Relaxed structures from a DFT study of interstitial H near the interface of Al2O3 on Al0.25Ga0.75N(0001)

They can include metastable forms and reference structures, such as a clean host or a free molecule. Learned potentials proposed many of the starting structures, and made any amorphous part.

A periodic cell (Al71Ga56H5N75O79, charge +1), relaxed in r2SCAN:
286
Lattice="11.4785 0 0 -0.4415 11.47 0 -0.3357 -0.4538 23.5157" pbc="T T T"
N 3.483 0.89 0.01
N 5.57 3.182 0.028
N 8.717 2.4 0.145
N 2.523 4.005 0.128
N 10.943 4.792 0.138
N 7.836 5.496 0.064
N 0.794 10.093 0.062
N 0.349 1.685 0.197
N 4.704 6.295 0.198
N 6.911 8.6 0.183
N 6.528 0.168 0.313
N 1.728 7.084 0.284
N 10.027 7.85 0.343
N 3.943 9.333 0.261
N 9.105 10.926 0.329
Al 5.167 1.462 0.724
Ga 2.173 2.182 0.726
Ga 7.343 3.72 0.687
Ga 10.466 3.001 0.76
Ga 4.318 4.469 0.769
Ga 1.216 5.258 0.82
Ga 9.561 6.003 0.822
Ga 6.532 6.769 0.78
Al 3.479 7.577 0.85
Ga 2.558 10.628 0.763
Ga 10.948 11.342 0.808
Al 8.275 0.723 0.881
Ga 0.346 8.355 0.858
Ga 8.654 9.1 0.908
Al 5.659 9.842 0.865
N 5.163 1.398 2.667
N 2.145 2.172 2.699
N 10.507 2.971 2.709
N 7.389 3.729 2.683
N 4.309 4.494 2.725
N 6.514 6.802 2.733
N 3.39 7.562 2.734
N 5.652 9.896 2.748
N 2.544 10.673 2.721
N 10.941 11.374 2.749
N 8.231 0.687 2.758
N 1.232 5.307 2.766
N 9.602 6.016 2.77
N 0.386 8.309 2.796
N 8.714 9.096 2.821
Al 6.494 0.188 3.338
Al 3.436 0.936 3.334
Ga 5.631 3.197 3.318
Ga 2.542 3.978 3.344
Ga 3.861 9.367 3.347
Ga 0.358 1.7 3.354
Ga 8.726 2.478 3.353
Ga 10.941 4.748 3.382
Ga 7.821 5.505 3.358
Ga 4.745 6.287 3.353
Al 1.675 7.049 3.379
Ga 10.06 7.811 3.383
Ga 6.942 8.583 3.406
Ga 0.8 10.119 3.396
Ga 9.155 10.897 3.392
N 6.516 0.182 5.237
N 3.401 0.9 5.252
N 0.309 1.726 5.312
N 8.779 2.481 5.311
N 5.641 3.218 5.276
N 2.54 3.979 5.298
N 10.922 4.709 5.342
N 7.805 5.548 5.311
N 4.79 6.317 5.31
N 1.66 7.038 5.276
N 10.03 7.843 5.334
N 3.834 9.388 5.298
N 0.821 10.13 5.342
N 9.167 10.843 5.344
N 6.984 8.565 5.356
Ga 8.28 0.685 5.917
Ga 5.173 1.433 5.895
Ga 2.095 2.194 5.94
Al 10.499 2.961 5.943
Ga 7.412 3.737 5.912
Ga 4.317 4.509 5.887
Ga 1.218 5.257 5.946
Ga 9.6 6.03 5.914
Al 6.525 6.81 5.906
Ga 3.424 7.583 5.914
Ga 0.343 8.33 5.933
Al 8.729 9.091 5.925
Ga 5.628 9.871 5.907
Al 2.547 10.634 5.918
Ga 11.385 -0.078 5.954
N 5.165 1.45 7.847
N 4.271 4.498 7.832
N 6.53 6.813 7.796
N 8.75 9.105 7.824
N 2.567 10.609 7.819
N -0.058 -0.045 7.915
N 8.284 0.711 7.876
N 2.061 2.231 7.924
N 10.496 2.907 7.857
N 7.441 3.705 7.868
N 1.249 5.227 7.927
N 9.615 6.019 7.859
N 3.428 7.624 7.871
N 0.348 8.319 7.886
N 5.582 9.877 7.856
Ga 5.633 3.24 8.43
Ga 4.757 6.302 8.408
Ga 6.959 8.623 8.433
Ga 6.505 0.192 8.488
Ga 3.403 0.922 8.492
Al 0.331 1.694 8.53
Al 8.746 2.45 8.456
Al 2.573 3.974 8.471
Ga 10.902 4.724 8.492
Ga 7.838 5.53 8.457
Ga 1.675 7.052 8.503
Ga 10.055 7.801 8.493
Al 3.856 9.38 8.462
Ga 0.808 10.101 8.524
Ga 9.193 10.894 8.486
N 8.773 2.465 10.344
N 4.765 6.281 10.332
N 6.467 0.2 10.449
N 5.617 3.275 10.373
N 2.655 3.985 10.392
N 7.809 5.548 10.41
N 10.06 7.774 10.445
N 6.936 8.704 10.373
N 3.855 9.414 10.362
N 9.216 10.898 10.435
N 3.388 0.887 10.467
N 0.311 1.694 10.49
N 10.864 4.702 10.47
N 1.686 7.022 10.492
N 0.853 10.055 10.494
Ga 7.418 3.725 10.909
Ga 1.222 5.19 10.885
Ga 6.5 6.874 10.947
Ga 5.148 1.511 11.003
Ga 2.107 2.218 11.018
Al 10.45 2.933 11.028
Al 4.391 4.561 10.971
Ga 3.491 7.601 10.957
Ga 8.747 9.124 10.974
Al 5.592 9.913 10.987
Ga 8.277 0.684 11.066
Ga 9.535 6.026 11.147
Ga 0.338 8.27 11.125
Al 2.558 10.602 11.098
Ga -0.06 -0.173 11.162
H 8.273 0.671 12.6
O 4.751 4.751 12.741
O 1.091 4.937 12.73
O 6.568 7.354 12.724
O 5.319 9.922 12.732
O 4.817 2.013 12.836
O 7.394 3.431 12.761
O 3.862 7.489 12.77
O 9.052 9.006 12.809
O 10.423 2.959 12.864
O 2.589 10.796 12.895
O 1.949 2.366 12.971
O 8.985 6.159 12.989
O 0.229 7.901 13.034
O -0.252 10.754 12.981
Al 8.123 7.704 13.527
Al 0.581 3.413 13.58
Al 5.747 3.4 13.617
Al 0.84 6.379 13.733
Al 5.294 8.315 13.686
Al 8.792 2.906 13.794
Al 4.011 6.033 13.758
Al 4.159 10.757 13.844
Al 10.564 9.232 13.913
Al 3.413 2.128 13.96
Al 1.154 11.175 14.155
O 8.726 1.315 14.62
O 2.416 6.137 14.604
O -0.374 5.609 14.698
Al 9.324 5.796 14.74
O 5.575 0.416 14.819
O 4.225 3.488 14.847
O 6.925 8.581 14.753
O 5.083 6.758 14.923
O 4.216 9.312 14.872
O 3.142 0.667 14.977
O 0.463 0.827 15.04
O 9.491 7.665 14.993
O 6.799 2.954 15.077
O 9.171 4.021 15.103
O 0.749 9.69 15.116
O 9.482 10.209 15.125
Al 10.188 0.461 15.242
O 0.751 3.365 15.334
Al 7.077 1.106 15.435
O 7.554 5.87 15.57
Al 7.978 9.576 15.816
Al 6.482 7.245 16.005
Al 7.536 4.166 16.229
Al -0.279 4.632 16.222
Al 2.495 6.323 16.348
Al 4.533 0.756 16.36
O 7.275 11.047 16.402
Al 0.55 1.925 16.554
Al 4.41 3.83 16.593
Al 4.002 9.032 16.566
O 2.463 8.067 16.703
O 10.316 1.271 16.779
Al 1.003 9.191 16.763
O 9.82 5.779 16.917
O 0.886 5.873 16.911
Al 9.539 7.527 16.891
O 6.164 1.374 17.032
O 7.926 8.236 17.004
O 3.815 2.257 17.132
H 0.351 6.599 17.236
O 5.271 7.929 17.214
O 5.97 4.41 17.254
O 3.333 5.1 17.257
O 10.882 8.638 17.309
O 3.95 10.665 17.295
O -0.219 3.399 17.536
O 8.542 3.737 17.679
Al 7.164 0.314 17.937
O 1.511 1.316 17.973
Al 9.627 2.38 17.962
O 1.577 9.818 18.353
Al 9.09 5.278 18.61
O 8.494 1.122 18.655
Al 3.269 2.243 18.817
Al 5.058 7.587 18.949
O 9.701 7.187 18.963
Al 10.259 9.158 19.005
Al 1.511 -0.077 19.099
Al 5.887 4.554 19.087
O 5.898 10.72 19.08
O -0.636 10.892 19.14
O 2.095 3.606 19.177
Al 2.915 5.225 19.249
O 3.731 8.739 19.237
O 8.676 10.022 19.189
Al 4.083 10.582 19.224
Al 0.274 3.385 19.335
O 4.631 5.925 19.301
O 1.653 6.578 19.322
O 3.39 0.533 19.469
O 10.582 2.053 19.481
O 4.775 3.196 19.525
O 10.663 4.881 19.493
Al 1.945 8.382 19.535
Al 9.854 0.377 19.556
O 7.531 5.135 19.587
Al 7.103 9.608 19.713
Al -0.201 6.6 19.796
O 6.492 8.014 19.793
O 0.135 8.445 19.987
O 1.568 -0.342 21.01
O 6.71 2.005 21.204
O 0.542 3.544 21.216
O 3.02 5.052 21.166
O 3.975 10.533 21.185
O 9.291 0.524 21.28
O 3.386 2.213 21.42
Al 5.216 2.85 21.429
O 5.778 4.683 21.401
O 2.056 8.589 21.351
O 8.934 3.769 21.469
Al 7.581 5.048 21.532
O 10.801 6.284 21.514
O 7.22 9.682 21.485
Al 3.168 0.382 21.55
O 8 6.846 21.611
O 4.812 7.565 21.584
O 10.001 9.195 21.614
Al 0.47 9.521 21.639
Al 8.328 2.035 21.765
Al 2.228 3.564 21.77
Al 10.586 4.453 21.76
Al 4.453 5.819 21.85
Al 6.612 7.999 21.755
Al 3.67 8.93 21.92
Al 9.599 7.467 22.039
Al 8.731 10.398 22.028
H 0.005 1.208 22.691
H 6.223 -0.307 22.803
H 1.358 6.649 22.779

A periodic cell (Al71Ga56H5N75O79, net moment 1 μB), relaxed in r2SCAN:
286
Lattice="11.4785 0 0 -0.4415 11.47 0 -0.3357 -0.4538 23.5157" pbc="T T T"
N 3.489 0.889 0.011
N 5.571 3.184 0.026
N 8.714 2.403 0.145
N 2.523 4.007 0.124
N 10.942 4.802 0.118
N 7.836 5.5 0.058
N 0.799 10.094 0.052
N 0.351 1.689 0.192
N 4.705 6.299 0.197
N 6.91 8.598 0.182
N 6.53 0.168 0.314
N 1.73 7.086 0.274
N 10.034 7.85 0.322
N 3.942 9.332 0.262
N 9.111 10.926 0.331
Al 5.17 1.464 0.729
Ga 2.174 2.184 0.728
Ga 7.343 3.725 0.691
Ga 10.467 3.01 0.752
Ga 4.317 4.47 0.77
Ga 1.213 5.261 0.813
Ga 9.561 6.007 0.815
Ga 6.533 6.767 0.785
Ga 2.556 10.63 0.767
Ga 10.954 11.345 0.809
Al 8.277 0.725 0.882
Al 3.478 7.575 0.852
Ga 0.348 8.357 0.854
Ga 8.66 9.097 0.903
Al 5.66 9.843 0.868
N 5.161 1.399 2.669
N 2.145 2.173 2.699
N 10.505 2.974 2.702
N 7.386 3.732 2.685
N 4.307 4.496 2.724
N 6.512 6.804 2.736
N 3.387 7.563 2.734
N 5.651 9.898 2.749
N 2.542 10.674 2.722
N 10.939 11.376 2.749
N 8.228 0.689 2.758
N 1.229 5.31 2.76
N 9.599 6.019 2.764
N 0.384 8.311 2.792
N 8.713 9.096 2.816
Al 6.492 0.19 3.343
Al 3.434 0.937 3.339
Ga 5.628 3.199 3.324
Ga 2.539 3.981 3.346
Ga 0.355 1.704 3.355
Ga 8.724 2.481 3.356
Ga 10.938 4.75 3.382
Ga 7.82 5.507 3.363
Ga 4.742 6.287 3.359
Al 1.672 7.05 3.379
Ga 10.058 7.812 3.386
Ga 6.941 8.584 3.411
Ga 3.859 9.369 3.352
Ga 0.798 10.12 3.4
Ga 9.152 10.897 3.394
N 6.51 0.183 5.243
N 3.397 0.9 5.256
N 0.303 1.727 5.314
N 8.774 2.48 5.315
N 5.635 3.217 5.283
N 2.537 3.981 5.298
N 10.918 4.709 5.341
N 7.799 5.549 5.318
N 4.786 6.319 5.316
N 1.655 7.041 5.275
N 10.023 7.844 5.337
N 3.829 9.391 5.303
N 0.816 10.132 5.346
N 9.16 10.842 5.348
N 6.978 8.565 5.361
Ga 8.274 0.685 5.928
Ga 5.167 1.433 5.907
Ga 2.089 2.196 5.944
Al 10.494 2.962 5.947
Ga 7.405 3.736 5.92
Ga 4.311 4.511 5.895
Ga 1.214 5.258 5.949
Ga 9.597 6.029 5.92
Al 6.519 6.811 5.916
Ga 3.419 7.585 5.92
Ga 0.337 8.33 5.937
Al 8.723 9.09 5.933
Ga 5.622 9.874 5.917
Al 2.542 10.636 5.926
Ga 11.377 -0.076 5.958
N 4.263 4.5 7.842
N 6.523 6.815 7.809
N 8.739 9.104 7.833
N 2.558 10.611 7.831
N -0.07 -0.044 7.92
N 8.272 0.711 7.891
N 5.153 1.45 7.864
N 2.05 2.233 7.928
N 10.487 2.907 7.861
N 7.43 3.702 7.878
N 1.246 5.229 7.93
N 9.611 6.015 7.866
N 3.423 7.63 7.878
N 0.337 8.319 7.889
N 5.573 9.883 7.869
Ga 5.621 3.24 8.445
Ga 4.746 6.305 8.417
Ga 6.948 8.629 8.445
Ga 6.493 0.194 8.51
Ga 3.387 0.928 8.508
Al 0.321 1.695 8.537
Al 8.741 2.452 8.464
Al 2.564 3.974 8.48
Ga 10.902 4.722 8.503
Ga 7.835 5.525 8.462
Ga 1.668 7.056 8.506
Ga 10.046 7.797 8.503
Al 3.848 9.385 8.473
Ga 0.793 10.1 8.526
Ga 9.183 10.892 8.497
N 4.757 6.289 10.349
N 8.77 2.469 10.355
N 5.596 3.274 10.395
N 2.65 3.984 10.398
N 7.809 5.536 10.417
N 6.915 8.712 10.393
N 3.846 9.423 10.38
N 9.201 10.89 10.45
N 6.452 0.205 10.488
N 3.362 0.894 10.491
N 0.294 1.688 10.493
N 10.873 4.697 10.484
N 1.683 7.033 10.493
N 10.045 7.763 10.457
N 0.83 10.05 10.499
Ga 7.402 3.719 10.919
Ga 1.228 5.202 10.89
Ga 6.507 6.866 10.93
Ga 5.117 1.517 11.027
Al 10.453 2.934 11.041
Al 4.375 4.57 10.985
Ga 3.479 7.606 10.97
Ga 8.734 9.114 10.989
Al 5.572 9.92 11.019
Ga 8.274 0.69 11.068
Ga 2.074 2.233 11.054
Ga 0.325 8.261 11.133
Al 2.529 10.601 11.089
Ga -0.074 -0.173 11.171
Ga 9.538 6.006 11.167
H 8.304 0.709 12.605
O 1.17 4.994 12.734
O 6.623 7.329 12.713
O 7.341 3.37 12.763
O 4.737 4.764 12.757
O 3.865 7.512 12.801
O 9.048 8.972 12.822
O 5.269 9.912 12.792
O 4.758 1.973 12.903
O 10.413 2.973 12.876
O 2.545 10.762 12.892
O 1.871 2.424 12.997
O 9.004 6.101 13.011
O -0.272 10.739 12.997
O 0.218 7.891 13.061
Al 5.706 3.385 13.628
Al 8.176 7.638 13.552
Al 5.382 8.262 13.629
Al 8.774 2.844 13.74
Al 0.516 3.561 13.664
Al 3.976 6.032 13.806
Al 0.809 6.377 13.779
Al 4.104 10.889 13.818
Al 10.553 9.2 13.915
Al 3.315 2.208 13.992
Al 1.124 11.159 14.155
O 8.714 1.282 14.634
O -0.38 5.359 14.606
H 3.169 8.836 14.585
O 2.391 6.219 14.661
O 4.136 3.579 14.846
Al 9.313 5.696 14.795
O 6.921 8.603 14.752
O 5.623 0.289 14.893
O 3.2 0.666 14.934
O 5.079 6.85 14.899
O 3.944 9.334 14.908
O 9.56 7.603 14.984
O 0.477 0.8 15.08
O 6.668 2.89 15.1
O 9.011 3.946 15.055
O 0.808 9.653 15.112
O 9.492 10.192 15.118
Al 10.193 0.446 15.262
O 0.861 3.36 15.401
Al 7.089 1.08 15.465
O 7.485 5.845 15.508
Al 8.011 9.552 15.842
Al 6.505 7.25 16.008
Al 7.488 4.131 16.187
Al -0.14 4.739 16.33
Al 4.568 0.77 16.381
Al 2.319 6.337 16.44
O 7.317 11.022 16.45
Al 0.562 1.939 16.566
Al 4.352 3.875 16.593
O 2.477 8.092 16.745
O 10.324 1.28 16.786
O 9.716 5.695 16.809
Al 3.974 9.037 16.756
Al 0.959 9.137 16.776
O 0.707 6.136 16.898
Al 9.63 7.476 16.913
O 7.964 8.166 16.966
O 6.186 1.353 17.067
O 3.825 2.268 17.12
O 5.928 4.427 17.236
O 5.306 7.952 17.224
O 3.264 5.122 17.285
O 10.782 8.798 17.284
O 3.977 10.7 17.331
O -0.21 3.411 17.548
O 8.488 3.698 17.666
Al 7.193 0.301 17.966
O 1.531 1.327 17.987
Al 9.624 2.391 17.958
O 1.567 9.823 18.344
Al 9.066 5.249 18.556
O 8.505 1.131 18.678
Al 3.262 2.242 18.808
O 9.719 7.138 18.851
Al 5.082 7.577 18.963
Al 10.267 9.211 18.978
Al 1.524 -0.074 19.104
Al 5.887 4.544 19.067
O 5.915 10.724 19.113
O 2.098 3.602 19.19
O 3.747 8.756 19.166
O 8.677 10.033 19.191
O -0.628 10.925 19.177
Al 0.276 3.389 19.341
Al 2.924 5.223 19.253
O 4.645 5.922 19.295
O 1.694 6.572 19.348
Al 4.108 10.607 19.266
O 3.403 0.54 19.478
O 10.584 2.066 19.484
O 4.774 3.194 19.52
O 10.638 4.86 19.467
Al 1.944 8.376 19.51
Al 9.863 0.403 19.577
O 7.524 5.133 19.569
Al -0.185 6.581 19.681
Al 7.119 9.61 19.734
O 6.509 8.017 19.801
O 0.124 8.433 19.934
O 1.582 -0.341 21.012
O 6.705 1.999 21.202
O 0.542 3.557 21.212
O 3.037 5.043 21.168
O 3.981 10.525 21.187
O 9.293 0.53 21.293
O 2.06 8.6 21.32
O 3.389 2.213 21.426
Al 5.216 2.853 21.431
O 5.784 4.683 21.402
O 10.809 6.293 21.444
O 8.93 3.771 21.462
Al 7.584 5.051 21.52
O 7.236 9.679 21.499
Al 3.171 0.388 21.562
O 8.012 6.847 21.599
O 4.808 7.569 21.564
O 10.016 9.2 21.6
Al 0.472 9.522 21.626
Al 10.583 4.473 21.733
Al 8.322 2.041 21.768
Al 2.229 3.565 21.768
Al 6.621 7.996 21.764
Al 4.459 5.817 21.853
Al 3.664 8.926 21.929
Al 9.622 7.463 22.014
Al 8.748 10.4 22.035
H 0.009 1.211 22.686
H 6.226 -0.304 22.804
H 1.358 6.648 22.768

A periodic cell (Al71Ga56H5N75O79, charge +1), relaxed in r2SCAN:
286
Lattice="11.4785 0 0 -0.4415 11.47 0 -0.3357 -0.4538 23.5157" pbc="T T T"
N 3.485 0.898 0.023
N 5.572 3.188 0.042
N 2.519 4.011 0.132
N 10.943 4.804 0.12
N 7.835 5.504 0.064
N 0.794 10.103 0.062
N 0.35 1.691 0.201
N 8.714 2.408 0.151
N 4.704 6.301 0.204
N 6.912 8.602 0.183
N 6.529 0.173 0.318
N 1.728 7.09 0.279
N 10.034 7.852 0.323
N 3.938 9.341 0.253
N 9.107 10.93 0.332
Al 5.17 1.468 0.733
Ga 2.174 2.188 0.733
Ga 7.343 3.729 0.691
Ga 10.468 3.012 0.752
Ga 4.317 4.473 0.771
Ga 1.213 5.265 0.814
Ga 9.562 6.009 0.811
Ga 6.533 6.772 0.782
Al 3.479 7.583 0.848
Ga 2.558 10.634 0.765
Ga 10.949 11.348 0.811
Al 8.276 0.728 0.883
Ga 0.348 8.362 0.852
Ga 8.659 9.099 0.901
Al 5.658 9.844 0.861
N 5.168 1.394 2.678
N 2.151 2.171 2.707
N 10.512 2.971 2.706
N 7.395 3.728 2.692
N 4.313 4.492 2.731
N 6.519 6.8 2.738
N 3.394 7.562 2.736
N 5.656 9.893 2.748
N 2.548 10.67 2.726
N 8.236 0.684 2.763
N 1.236 5.306 2.764
N 9.608 6.015 2.765
N 0.39 8.308 2.794
N 8.72 9.091 2.817
N 10.946 11.372 2.754
Al 6.499 0.182 3.342
Al 3.441 0.932 3.34
Ga 5.636 3.193 3.322
Ga 2.546 3.977 3.346
Ga 0.363 1.699 3.355
Ga 8.733 2.475 3.354
Ga 10.947 4.747 3.379
Ga 7.829 5.503 3.358
Ga 4.749 6.285 3.353
Al 1.679 7.047 3.377
Ga 10.066 7.808 3.382
Ga 6.947 8.581 3.406
Ga 3.867 9.365 3.351
Ga 0.806 10.115 3.399
Ga 9.16 10.892 3.392
N 6.524 0.167 5.245
N 3.41 0.888 5.261
N 0.32 1.716 5.316
N 8.791 2.467 5.317
N 5.65 3.204 5.286
N 2.549 3.971 5.303
N 10.934 4.7 5.341
N 7.817 5.538 5.315
N 4.798 6.308 5.315
N 1.668 7.03 5.278
N 10.039 7.832 5.337
N 3.844 9.38 5.306
N 0.832 10.119 5.348
N 9.176 10.831 5.347
N 6.99 8.556 5.36
Ga 8.287 0.669 5.921
Ga 5.182 1.416 5.902
Ga 2.106 2.185 5.944
Al 10.514 2.953 5.943
Ga 7.424 3.725 5.91
Ga 4.326 4.499 5.89
Ga 1.229 5.249 5.95
Ga 9.614 6.017 5.918
Al 6.535 6.799 5.905
Ga 3.432 7.575 5.916
Ga 0.351 8.32 5.938
Al 8.737 9.077 5.927
Ga 5.635 9.858 5.923
Al 2.558 10.623 5.93
Ga -0.085 -0.089 5.954
N 4.288 4.479 7.84
N 6.546 6.793 7.795
N 8.76 9.082 7.826
N 2.581 10.591 7.838
N -0.047 -0.062 7.916
N 8.292 0.686 7.885
N 5.175 1.42 7.859
N 2.078 2.216 7.932
N 10.52 2.898 7.858
N 7.459 3.683 7.869
N 1.268 5.215 7.934
N 9.637 5.996 7.867
N 3.44 7.609 7.873
N 0.359 8.304 7.894
N 5.59 9.857 7.882
Al 8.773 2.427 8.442
Ga 5.649 3.209 8.418
Ga 4.77 6.291 8.404
Ga 6.972 8.599 8.441
Ga 6.515 0.17 8.514
Ga 3.41 0.905 8.512
Al 0.348 1.676 8.53
Al 2.588 3.96 8.48
Ga 10.931 4.71 8.511
Ga 7.856 5.511 8.451
Ga 1.691 7.04 8.511
Ga 10.066 7.781 8.498
Al 3.861 9.354 8.491
Ga 0.818 10.087 8.53
Ga 9.206 10.868 8.486
N 8.82 2.432 10.325
N 4.785 6.264 10.325
N 5.645 3.224 10.363
N 2.683 3.974 10.405
N 7.833 5.511 10.406
N 6.949 8.663 10.382
N 3.854 9.372 10.404
N 9.229 10.859 10.433
N 6.475 0.169 10.502
N 3.384 0.871 10.499
N 0.327 1.667 10.482
N 10.914 4.687 10.506
N 1.7 7.018 10.497
N 10.068 7.745 10.452
N 0.862 10.042 10.504
Ga 7.457 3.681 10.854
Al 4.439 4.536 10.936
Ga 1.271 5.194 10.924
Ga 5.134 1.487 11.033
Al 10.492 2.912 11.026
Ga 6.52 6.829 10.956
Ga 3.503 7.542 11.017
Ga 8.753 9.09 10.989
Al 5.605 9.857 11.002
Ga 8.31 0.659 11.059
Ga 2.1 2.218 11.051
Ga 0.342 8.26 11.113
Al 2.56 10.581 11.13
Ga -0.054 -0.189 11.167
Ga 9.551 5.995 11.166
H 8.41 0.67 12.594
O 7.458 3.279 12.695
O 4.953 4.714 12.662
O 6.589 7.268 12.737
O 5.316 9.772 12.742
O 1.254 5.046 12.797
O 3.843 7.254 12.841
O 9.033 8.963 12.822
O 4.727 2.076 12.893
O 10.461 2.965 12.862
O 2.599 10.781 12.941
O 1.867 2.466 12.967
O 9.014 6.1 13.002
O 0.2 7.931 13.04
O -0.252 10.753 12.983
Al 5.854 3.354 13.466
Al 8.144 7.629 13.556
Al 8.853 2.808 13.716
Al 0.533 3.577 13.671
Al 5.288 8.147 13.711
Al 0.682 6.413 13.762
Al 4.18 10.625 13.82
Al 4.09 5.723 13.866
Al 10.537 9.241 13.917
Al 3.298 2.318 13.997
Al 1.573 -0.24 14.182
H 2.676 7.425 14.475
O 8.644 1.286 14.64
O -0.411 5.319 14.582
O 2.318 6.536 14.708
O 5.504 0.326 14.798
O 3.879 3.957 14.774
Al 9.278 5.682 14.807
O 6.92 8.517 14.762
O 4.153 9.19 14.862
O 0.384 0.848 15.031
O 3.046 0.86 15.012
O 8.965 3.917 15.032
O 5.071 6.672 14.962
O 9.588 7.59 14.982
O 6.514 2.936 15.068
O 0.775 9.729 15.135
O 9.443 10.191 15.111
Al 10.127 0.443 15.28
Al 6.992 1.06 15.413
O 0.87 3.386 15.405
O 7.497 5.833 15.491
Al 7.968 9.52 15.838
Al 6.494 7.203 16.04
Al 7.437 4.125 16.164
Al 4.465 0.798 16.321
Al -0.165 4.733 16.33
O 7.234 10.995 16.397
Al 0.536 1.943 16.542
Al 4.304 4.003 16.547
Al 2.261 6.448 16.594
Al 4.01 9.06 16.594
O 10.294 1.273 16.796
O 9.696 5.678 16.791
O 2.46 8.176 16.799
Al 0.956 9.235 16.8
O 0.638 6.167 16.865
Al 9.651 7.475 16.908
O 6.124 1.344 17.005
O 3.821 2.378 17.05
O 7.969 8.144 16.973
O 5.894 4.493 17.215
O 5.282 7.953 17.224
O 3.222 5.201 17.316
O 10.784 8.823 17.29
O 3.915 10.706 17.271
O -0.242 3.408 17.534
O 8.441 3.698 17.645
Al 7.135 0.299 17.918
Al 9.576 2.391 17.948
O 1.52 1.351 17.961
O 1.55 9.874 18.389
Al 9.047 5.251 18.543
O 8.454 1.117 18.644
Al 3.256 2.281 18.749
O 9.714 7.126 18.83
Al 5.048 7.606 18.96
Al 10.257 9.241 18.974
Al 1.502 -0.026 19.122
Al 5.866 4.569 19.055
O 5.87 10.723 19.076
O 2.081 3.62 19.181
O 3.723 8.767 19.239
O 8.657 10.04 19.195
Al 4.053 10.612 19.219
O -0.651 10.956 19.186
Al 0.251 3.386 19.33
Al 2.91 5.239 19.287
O 4.628 5.943 19.318
O 1.677 6.593 19.32
O 3.389 0.585 19.448
O 10.53 2.082 19.475
O 4.758 3.217 19.506
O 10.626 4.862 19.46
Al 1.924 8.405 19.52
Al 9.817 0.41 19.564
O 7.509 5.136 19.564
Al -0.206 6.59 19.677
Al 7.084 9.631 19.726
O 6.485 8.033 19.802
O 0.1 8.444 19.934
O 1.569 -0.306 21.025
O 6.696 2.014 21.206
O 0.531 3.548 21.209
O 3.014 5.06 21.183
O 3.954 10.556 21.18
O 9.269 0.539 21.289
O 2.029 8.614 21.336
O 3.394 2.23 21.445
Al 5.207 2.864 21.421
O 5.771 4.69 21.412
O 10.799 6.295 21.441
O 8.92 3.78 21.467
Al 7.573 5.057 21.513
O 7.214 9.695 21.496
Al 3.167 0.409 21.567
O 8.004 6.855 21.597
O 4.801 7.578 21.586
O 10.006 9.211 21.611
Al 0.457 9.545 21.633
Al 10.577 4.475 21.728
Al 8.313 2.051 21.77
Al 2.218 3.568 21.772
Al 6.61 8.006 21.755
Al 4.451 5.829 21.855
Al 3.651 8.945 21.906
Al 9.615 7.469 22.013
Al 8.73 10.408 22.03
H 0.012 1.212 22.695
H 6.224 -0.297 22.808
H 1.356 6.654 22.773
